Relaxed structures from a DFT study of these cases:
- solid In(C10H18NO2)2Cl (C10H18NO2 has SMILES CCOCCCN=C(C)C=C(C)[O-]); molecular crystal, 4 formula units per primitive cell, hypothetical packing copied from the Ga analogue
- gaseous In(C10H18NO2)2Cl (C10H18NO2 has SMILES CCOCCCN=C(C)C=C(C)[O-]); 4 formula units per primitive cell, hypothetical packing copied from the Ga analogue

They can include metastable forms, forms that only their symmetry keeps from distorting, and reference structures, such as a clean host or a free molecule. Many lattices were held, and may come from another functional.

The crystal (In(C10H18NO2)2Cl), relaxed in rev-vdW-DF2 with the lattice free:
{"group": "P2_1/c", "cell": {"a": 9.613, "b": 14.159, "c": 19.432, "beta": 117.55}, "sites": [["C", "4e", 0.0003, 0.5138, 0.9046], ["C", "4e", 0.0133, 0.0179, 0.094], ["C", "4e", 0.0794, 0.1946, 0.2542], ["C", "4e", 0.1224, 0.5671, 0.4207], ["C", "4e", 0.1378, 0.0627, 0.6389], ["C", "4e", 0.1481, 0.5484, 0.9621], ["C", "4e", 0.1598, 0.0531, 0.1029], ["C", "4e", 0.202, 0.2403, 0.8123], ["C", "4e", 0.2565, 0.5164, 0.4168], ["C", "4e", 0.2658, 0.6297, 0.7978], ["C", "4e", 0.2759, 0.0251, 0.4975], ["C", "4e", 0.2788, 0.0109, 0.6988], ["C", "4e", 0.2864, 0.5205, 0.621], ["C", "4e", 0.2907, 0.5266, 0.8204], ["C", "4e", 0.3316, 0.668, 0.0441], ["C", "4e", 0.3471, 0.1759, 0.1155], ["C", "4e", 0.3922, 0.7359, 0.2797], ["C", "4e", 0.4272, 0.2384, 0.9346], ["C", "4e", 0.4352, 0.7034, 0.0085], ["C", "4e", 0.448, 0.1959, 0.2024], ["Cl", "4e", 0.0045, 0.7487, 0.5791], ["H", "4e", 0.0039, 0.562, 0.1062], ["H", "4e", 0.0089, 0.5582, 0.6016], ["H", "4e", 0.014, 0.7365, 0.2917], ["H", "4e", 0.0255, 0.1511, 0.2825], ["H", "4e", 0.1307, 0.1476, 0.2268], ["H", "4e", 0.1486, 0.1944, 0.8398], ["H", "4e", 0.1755, 0.6384, 0.7365], ["H", "4e", 0.1825, 0.0042, 0.3168], ["H", "4e", 0.2244, 0.6689, 0.8344], ["H", "4e", 0.2395, 0.5916, 0.6194], ["H", "4e", 0.2424, 0.0607, 0.915], ["H", "4e", 0.246, 0.0882, 0.4605], ["H", "4e", 0.2533, 0.1943, 0.7836], ["H", "4e", 0.2626, 0.566, 0.1933], ["H", "4e", 0.2628, 0.5392, 0.3639], ["H", "4e", 0.2913, 0.0467, 0.5552], ["H", "4e", 0.2995, 0.0325, 0.7575], ["H", "4e", 0.3128, 0.7355, 0.2163], ["H", "4e", 0.3134, 0.7269, 0.0765], ["H", "4e", 0.3239, 0.0143, 0.2821], ["H", "4e", 0.332, 0.5175, 0.5784], ["H", "4e", 0.3349, 0.6926, 0.3074], ["H", "4e", 0.336, 0.2418, 0.0832], ["H", "4e", 0.3615, 0.208, 0.9637], ["H", "4e", 0.3634, 0.7488, 0.9586], ["H", "4e", 0.3687, 0.5366, 0.4667], ["H", "4e", 0.384, 0.0319, 0.6935], ["H", "4e", 0.384, 0.518, 0.8804], ["H", "4e", 0.386, 0.2468, 0.2214], ["H", "4e", 0.3867, 0.5096, 0.6788], ["H", "4e", 0.3894, 0.5021, 0.0055], ["H", "4e", 0.3914, 0.6118, 0.087], ["H", "4e", 0.4073, 0.1242, 0.0958], ["H", "4e", 0.4645, 0.1306, 0.2364], ["H", "4e", 0.4712, 0.1784, 0.9129], ["H", "4e", 0.4777, 0.6439, 0.9866], ["In", "4e", 0.0059, 0.2472, 0.549], ["N", "4e", 0.176, 0.6375, 0.9847], ["N", "4e", 0.1889, 0.1435, 0.0976], ["O", "4e", 0.1491, 0.6569, 0.4369], ["O", "4e", 0.162, 0.153, 0.6347], ["O", "4e", 0.3243, 0.2043, 0.371], ["O", "4e", 0.4114, 0.6694, 0.8082]]}

A free molecule (20 C, 1 Cl, 36 H, 1 In, 2 N and 4 O atoms), relaxed in rev-vdW-DF2:
64
pbc="F F F"
H -2.478 1.666 3.925
H 1.476 -2.25 -2.95
H -3.425 3.25 1.082
H -4.362 1.747 1.087
H -4.084 2.622 2.626
H 2.433 -3.535 0.134
H 2.176 -3.973 -1.597
H 0.922 -4.308 -0.364
H -0.313 -0.608 5.307
H -1.327 0.838 5.539
H 0.419 1.005 5.246
H -0.556 0.1 -4.434
H 0.838 -1.001 -4.592
H 1.088 0.724 -4.227
H 4.898 -4.086 1.033
H 6.273 -4.047 2.168
H 5.491 -2.525 1.66
H -2.496 3.644 -6.836
H -1.256 4.605 -5.987
H -2.75 5.39 -6.566
H 4.158 -4.744 3.348
H 4.781 -3.196 3.991
H -2.862 5.004 -4.086
H -4.108 4.043 -4.936
H 2.604 -2.64 4.706
H 1.895 -4.129 4.009
H -4.108 2.437 -3.124
H -2.887 3.446 -2.288
H 1.67 -0.368 4.041
H 2.051 -0.74 2.358
H -0.341 1.991 -3.128
H -0.75 2.39 -1.455
H 0.158 -2.409 4.116
H 0.545 -2.716 2.407
H -2.444 0.555 -3.25
H -2.808 1.03 -1.574
Cl 1.951 1.916 0.525
O 3.132 -3.04 2.733
O -2.452 2.973 -4.271
O -1.822 1.187 0.7
O 0.593 -1.715 0.21
C -1.887 1.265 3.102
C 1.019 -1.669 -2.15
C -2.363 1.547 1.829
C 1.072 -2.238 -0.884
C -0.733 0.518 3.487
C 0.399 -0.45 -2.551
N 0.098 -0.054 2.637
N -0.176 0.4 -1.717
C -3.635 2.34 1.665
C 1.699 -3.594 -0.684
C -0.48 0.427 4.978
C 0.439 -0.146 -4.035
C 5.31 -3.579 1.917
C -2.339 4.469 -6.127
C 4.355 -3.683 3.089
C -3.013 4.171 -4.804
C 2.166 -3.077 3.781
C -3.018 2.611 -3.011
C 1.259 -0.812 3.118
C -0.837 1.606 -2.225
C 0.939 -2.295 3.344
C -2.325 1.361 -2.506
In 0.129 0.348 0.463

A free molecule (20 C, 1 Cl, 36 H, 1 In, 2 N and 4 O atoms), relaxed in rev-vdW-DF2:
64
pbc="F F F"
H 0.451 4.311 -0.878
H -1.006 -4.361 0.313
H 1.65 3.949 -2.786
H 2.686 2.489 -2.686
H 1.184 2.435 -3.623
H -2.852 -2.576 2.535
H -2.957 -3.986 1.434
H -3.73 -2.428 1.003
H -2.065 4.155 1.469
H -0.8 5.128 0.672
H -0.48 4.334 2.232
H 1.481 -4.196 -2.069
H 0.584 -5.183 -0.884
H 2.141 -4.441 -0.446
H -3.423 4.202 5.847
H -5.059 4.044 6.541
H -4.836 4.811 4.945
H 5.274 -4.679 -4.654
H 6.086 -4.082 -3.182
H 6.853 -3.857 -4.778
H -4.283 1.844 5.609
H -5.699 2.454 4.703
H 5.81 -1.71 -3.99
H 5 -2.308 -5.467
H -5 1.221 2.74
H -3.623 0.585 3.693
H 2.97 -1.161 -4.848
H 3.814 -0.534 -3.398
H -1.442 2.464 2.892
H -1.268 0.713 2.708
H 2.903 -2.554 -1.327
H 2.743 -0.805 -1.118
H -3.373 2.366 1.194
H -3.188 0.596 1.195
H 1.36 -2.392 -3.361
H 1.307 -0.631 -3.11
Cl 2.004 -0.057 2.083
O -3.865 2.655 3.739
O 3.95 -2.593 -3.694
O 0.884 1.055 -1.396
O -1.458 -1.108 0.835
C 0.319 3.259 -0.628
C -0.724 -3.312 0.226
C 0.907 2.354 -1.5
C -1.596 -2.404 0.808
C -0.463 3 0.537
C 0.483 -3.062 -0.492
N -0.725 1.792 1.002
N 0.988 -1.859 -0.7
C 1.647 2.854 -2.715
C -2.853 -2.895 1.48
C -0.988 4.223 1.26
C 1.206 -4.289 -1.009
C -4.478 4.009 5.607
C 5.892 -3.868 -4.243
C -4.634 2.658 4.941
C 5.189 -2.535 -4.397
C -3.948 1.418 3.032
C 3.204 -1.379 -3.786
C -1.578 1.632 2.185
C 2.221 -1.705 -1.482
C -3.059 1.503 1.806
C 1.93 -1.529 -2.978
In 0.332 -0.037 0.359
